Relaxed structures: P-3c1 Mg4Ta2O9(0001) on C2/m In2Ge2O7(010)

3 cells of Mg4Ta2O9(0001) on 2 of In2Ge2O7(010), with [11-20] along [001]; the film is strained by −1.2% and −4.6% in the plane and +2.1% along its normal. The learned potential PET-MAD placed the film on the substrate, for up to three pairs of terminations. DFT then relaxed up to 6 Å on each side of the interface, with the rest of the substrate held and the rest of the film rigid, and the same atoms of each slab alone.

The interface (20 Ge, 20 In, 36 Mg, 151 O and 18 Ta atoms), relaxed in r2SCAN+rVV10:
245
Lattice="4.9385 0 0 2.0825 13.077 0 0 0 56" pbc="T T F"
O 2.793 4.686 6.746
O 6.304 11.224 6.746
O 0.713 1.854 6.751
O 4.223 8.393 6.751
In 4.224 3.272 6.961
In 2.796 9.811 6.961
O 2.47 0.001 7.83
O 1.042 6.54 7.83
Ge 1.623 1.478 8.215
Ge 1.888 5.064 8.215
Ge 5.133 8.017 8.215
Ge 5.399 11.602 8.215
O 2.998 2.545 8.511
O 5.451 3.999 8.512
O 1.57 9.083 8.511
O 4.023 10.538 8.512
O 0.666 1.473 9.698
O 2.844 5.066 9.697
O 4.176 8.011 9.698
O 6.354 11.605 9.697
In 4.224 3.271 10.112
In 2.796 9.809 10.112
In 4.938 0.001 11.055
In 3.51 6.539 11.055
O 3.551 1.701 11.34
O 4.896 4.838 11.341
O 2.123 8.24 11.34
O 3.468 11.377 11.341
O 1.216 0.591 12.775
Ge 2.546 1.733 12.775
O 1.755 3.269 12.775
Ge 0.964 4.805 12.775
O 2.294 5.948 12.775
O 4.726 7.129 12.775
Ge 6.057 8.272 12.775
O 5.266 9.808 12.775
Ge 4.475 11.344 12.775
O 5.805 12.486 12.775
O 3.518 1.696 14.239
O 4.931 4.842 14.239
O 2.09 8.235 14.239
O 3.503 11.38 14.239
In 0 0 14.479
In 3.51 6.538 14.479
In 4.224 3.269 15.474
In 2.796 9.808 15.474
O 0.707 1.573 15.715
O 2.804 4.966 15.715
O 4.217 8.111 15.715
O 6.314 11.504 15.715
O 2.469 0 17.179
Ge 1.678 1.536 17.179
O 3.009 2.679 17.179
O 5.441 3.86 17.179
Ge 1.832 5.003 17.179
O 1.041 6.538 17.179
Ge 5.189 8.074 17.179
O 1.58 9.217 17.179
O 4.013 10.398 17.179
Ge 5.343 11.541 17.179
O 0.707 1.573 18.643
O 2.804 4.966 18.643
O 4.217 8.111 18.643
O 6.314 11.504 18.643
In 4.224 3.269 18.884
In 2.796 9.808 18.884
In 0 0 19.879
In 3.51 6.538 19.879
O 3.518 1.696 20.119
O 4.931 4.842 20.119
O 2.09 8.235 20.119
O 3.503 11.38 20.119
O 1.216 0.591 21.583
Ge 2.546 1.733 21.583
O 1.755 3.269 21.583
Ge 0.964 4.805 21.583
O 2.294 5.948 21.583
O 4.726 7.129 21.583
Ge 6.057 8.272 21.583
O 5.266 9.808 21.583
Ge 4.475 11.344 21.583
O 5.805 12.486 21.583
O 3.523 1.706 23.041
O 4.92 4.832 23.048
O 2.101 8.236 23.038
O 3.505 11.389 23.035
In 4.939 0.015 23.27
In 3.505 6.523 23.283
In 4.208 3.263 24.318
In 2.823 9.818 24.257
O 0.747 1.576 24.485
O 2.764 4.976 24.54
O 4.218 8.066 24.543
O 6.3 11.518 24.463
O 1.573 9.212 25.925
O 4.041 10.485 25.931
Ge 1.655 1.485 25.982
O 3.012 2.593 25.987
O 5.384 3.912 26.028
Ge 1.822 5.008 26.018
Ge 5.176 8.062 26.006
Ge 5.417 11.581 25.975
O 2.504 -0.001 26.181
O 1.083 6.567 26.227
O 6.529 11.616 27.338
O 0.591 1.509 27.361
O 2.791 4.744 27.44
O 4.201 8.313 27.435
In 2.75 9.879 27.568
In 4.25 3.138 27.728
Mg 4.916 0.088 28.646
Mg 2.255 4.734 29.246
Mg 4.775 8.676 29.219
O 1.663 9.074 29.351
O 3.966 1.761 29.483
O 3.855 10.396 29.636
O 4.146 4.417 29.67
O 1.649 0.094 29.762
O 1.484 3.055 29.812
O 1.398 6.287 29.853
O 3.765 7.335 30.03
O 6.282 11.871 29.971
Ta 2.38 1.575 30.554
Ta 2.196 10.404 30.642
Ta 4.732 5.92 30.695
Mg 4.644 11.812 31.08
Mg 4.876 3.023 31.156
Mg 2.283 7.386 31.314
O 5.653 10.265 32.048
O 3.194 0.352 32.077
O 0.958 1.596 32.105
O 3.151 2.875 32.105
O 5.521 4.665 32.134
O 2.923 9.053 32.118
O 3.286 5.898 32.177
O 5.475 7.245 32.19
O 2.966 11.583 32.165
Mg 4.943 0.117 32.974
Mg 2.33 4.43 33.033
Mg 4.673 8.837 33.019
Ta 2.456 1.59 33.607
Ta 2.202 10.313 33.637
Ta 4.791 5.95 33.659
O 1.554 0.168 34.486
O 4.127 1.453 34.483
O 1.664 3.088 34.481
O 3.895 4.527 34.486
O 1.529 5.812 34.483
O 4.005 7.447 34.481
O 6.235 8.886 34.486
O 3.869 10.171 34.483
O 6.345 11.806 34.481
Mg 4.859 3.035 35.484
Mg 2.261 7.394 35.484
Mg 4.601 11.753 35.484
Mg 0.027 0.124 35.889
Mg 2.367 4.483 35.889
Mg 4.708 8.842 35.889
O 3.221 0.07 36.89
O 0.758 1.703 36.89
O 3.329 2.989 36.888
O 5.561 4.429 36.89
O 3.099 6.062 36.89
O 5.67 7.348 36.888
O 2.963 8.789 36.89
O 5.439 10.421 36.89
O 3.071 11.707 36.888
Ta 2.433 1.566 37.74
Ta 4.774 5.925 37.74
Ta 2.175 10.284 37.74
Mg 4.88 3.051 38.371
Mg 2.282 7.41 38.371
Mg 4.622 11.769 38.371
O 1.744 0.293 39.247
O 4.085 4.652 39.247
O 1.486 9.011 39.247
O 3.904 1.581 39.252
O 1.689 2.829 39.251
O 1.305 5.94 39.252
O 4.029 7.188 39.251
O 3.646 10.299 39.252
O 6.369 11.547 39.251
Mg 4.929 0.117 40.127
Mg 2.331 4.476 40.127
Mg 4.671 8.835 40.127
Ta 2.454 1.576 40.757
Ta 4.795 5.935 40.757
Ta 2.197 10.294 40.757
O 3.407 0.18 41.61
O 0.772 1.466 41.607
O 3.13 3.111 41.611
O 0.808 4.539 41.61
O 3.112 5.825 41.607
O 5.47 7.47 41.611
O 3.149 8.898 41.61
O 5.453 10.184 41.607
O 2.872 11.829 41.611
Mg 4.868 3.021 42.609
Mg 2.27 7.38 42.609
Mg 4.61 11.739 42.609
Mg 4.957 0.135 43.015
Mg 2.359 4.494 43.015
Mg 4.699 8.853 43.015
O 1.758 0.046 44.01
O 4.115 1.69 44.018
O 1.48 2.977 44.016
O 4.098 4.405 44.01
O 1.517 6.049 44.018
O 3.82 7.336 44.016
O 1.5 8.764 44.01
O 3.857 10.408 44.018
O 6.16 11.695 44.016
Ta 2.433 1.581 44.872
Ta 4.774 5.94 44.872
Ta 2.175 10.299 44.872
Mg 4.899 3.043 45.473
Mg 2.301 7.402 45.473
Mg 4.642 11.761 45.473
O 3.21 0.317 46.372
O 0.975 1.576 46.37
O 3.148 2.886 46.372
O 5.551 4.676 46.372
O 3.315 5.935 46.37
O 5.488 7.245 46.372
O 2.952 9.035 46.372
O 5.655 10.294 46.37
O 2.89 11.604 46.372
Mg 4.948 0.119 47.349
Mg 2.35 4.478 47.349
Mg 4.69 8.837 47.349
Ta 2.457 1.598 47.861
Ta 4.797 5.957 47.861
Ta 2.199 10.316 47.861
O 1.561 0.215 48.74
O 4.095 1.453 48.746
O 1.721 3.074 48.745
O 3.901 4.574 48.74
O 1.497 5.812 48.746
O 4.061 7.433 48.745
O 6.242 8.934 48.74
O 3.837 10.171 48.746
O 6.402 11.792 48.745
Mg 4.871 3.072 49.236
Mg 2.272 7.431 49.236
Mg 4.613 11.79 49.236

The strained slab of P-3c1 Mg4Ta2O9(0001) alone (36 Mg, 81 O and 18 Ta atoms), relaxed in r2SCAN+rVV10:
135
Lattice="4.9385 0 0 2.0825 13.077 0 0 0 33.6" pbc="T T F"
Mg 4.925 0.153 6.849
Mg 2.326 4.512 6.849
Mg 4.667 8.871 6.849
O 1.788 0.08 7.289
O 4.067 1.728 7.312
O 1.48 2.934 7.302
O 4.128 4.439 7.289
O 1.469 6.087 7.312
O 3.82 7.293 7.302
O 1.53 8.798 7.289
O 3.809 10.446 7.312
O 6.16 11.652 7.302
Ta 2.426 1.587 8.188
Ta 4.766 5.946 8.188
Ta 2.168 10.305 8.188
Mg 4.885 3.052 8.686
Mg 2.287 7.411 8.686
Mg 4.627 11.77 8.686
O 3.198 0.315 9.673
O 0.965 1.59 9.672
O 3.151 2.893 9.679
O 5.538 4.674 9.673
O 3.305 5.949 9.672
O 5.491 7.252 9.679
O 2.94 9.033 9.673
O 5.646 10.308 9.672
O 2.893 11.611 9.679
Mg 4.943 0.121 10.574
Mg 2.344 4.48 10.574
Mg 4.685 8.839 10.574
Ta 2.458 1.61 11.182
Ta 4.799 5.969 11.182
Ta 2.201 10.328 11.182
O 1.561 0.187 12.038
O 4.133 1.472 12.034
O 1.671 3.106 12.033
O 3.901 4.546 12.038
O 1.535 5.831 12.034
O 4.011 7.465 12.033
O 6.241 8.905 12.038
O 3.875 10.19 12.034
O 6.351 11.824 12.033
Mg 4.866 3.053 13.035
Mg 2.267 7.412 13.035
Mg 4.608 11.771 13.035
Mg 0.033 0.142 13.441
Mg 2.374 4.501 13.441
Mg 4.714 8.86 13.441
O 3.227 0.089 14.441
O 0.765 1.722 14.441
O 3.336 3.008 14.44
O 5.568 4.448 14.441
O 3.105 6.081 14.441
O 5.676 7.367 14.44
O 2.969 8.807 14.441
O 5.445 10.44 14.441
O 3.078 11.726 14.44
Ta 2.439 1.584 15.291
Ta 4.78 5.943 15.291
Ta 2.182 10.302 15.291
Mg 4.886 3.069 15.922
Mg 2.288 7.428 15.922
Mg 4.628 11.787 15.922
O 1.751 0.311 16.798
O 3.91 1.599 16.803
O 1.695 2.848 16.802
O 4.091 4.67 16.798
O 1.312 5.958 16.803
O 4.035 7.207 16.802
O 1.493 9.029 16.798
O 3.652 10.317 16.803
O 6.376 11.566 16.802
Mg 4.935 0.135 17.678
Mg 2.337 4.494 17.678
Mg 4.678 8.854 17.678
Ta 2.461 1.594 18.308
Ta 4.801 5.953 18.308
Ta 2.203 10.312 18.308
O 3.413 0.198 19.161
O 0.778 1.485 19.158
O 3.136 3.129 19.162
O 0.815 4.557 19.161
O 3.119 5.844 19.158
O 5.476 7.488 19.162
O 3.155 8.916 19.161
O 5.459 10.203 19.158
O 2.878 11.847 19.162
Mg 4.874 3.039 20.16
Mg 2.276 7.398 20.16
Mg 4.616 11.757 20.16
Mg 0.025 0.153 20.566
Mg 2.365 4.512 20.566
Mg 4.706 8.871 20.566
O 1.764 0.065 21.561
O 4.121 1.709 21.569
O 1.486 2.995 21.567
O 4.104 4.423 21.561
O 1.523 6.068 21.569
O 3.826 7.354 21.567
O 1.506 8.783 21.561
O 3.863 10.427 21.569
O 6.167 11.713 21.567
Ta 2.44 1.599 22.424
Ta 4.78 5.958 22.424
Ta 2.182 10.317 22.424
Mg 4.906 3.061 23.024
Mg 2.308 7.42 23.024
Mg 4.648 11.779 23.024
O 3.216 0.335 23.923
O 0.981 1.595 23.921
O 3.154 2.904 23.923
O 5.557 4.694 23.923
O 3.321 5.954 23.921
O 5.494 7.263 23.923
O 2.959 9.053 23.923
O 5.662 10.313 23.921
O 2.896 11.622 23.923
Mg 4.954 0.137 24.901
Mg 2.356 4.496 24.901
Mg 4.697 8.855 24.901
Ta 2.463 1.616 25.413
Ta 4.804 5.975 25.413
Ta 2.205 10.334 25.413
O 1.568 0.234 26.291
O 4.102 1.472 26.297
O 1.727 3.092 26.296
O 3.908 4.593 26.291
O 1.503 5.83 26.297
O 4.068 7.451 26.296
O 6.248 8.952 26.291
O 3.844 10.19 26.297
O 6.408 11.81 26.296
Mg 4.877 3.091 26.787
Mg 2.279 7.45 26.787
Mg 4.619 11.809 26.787
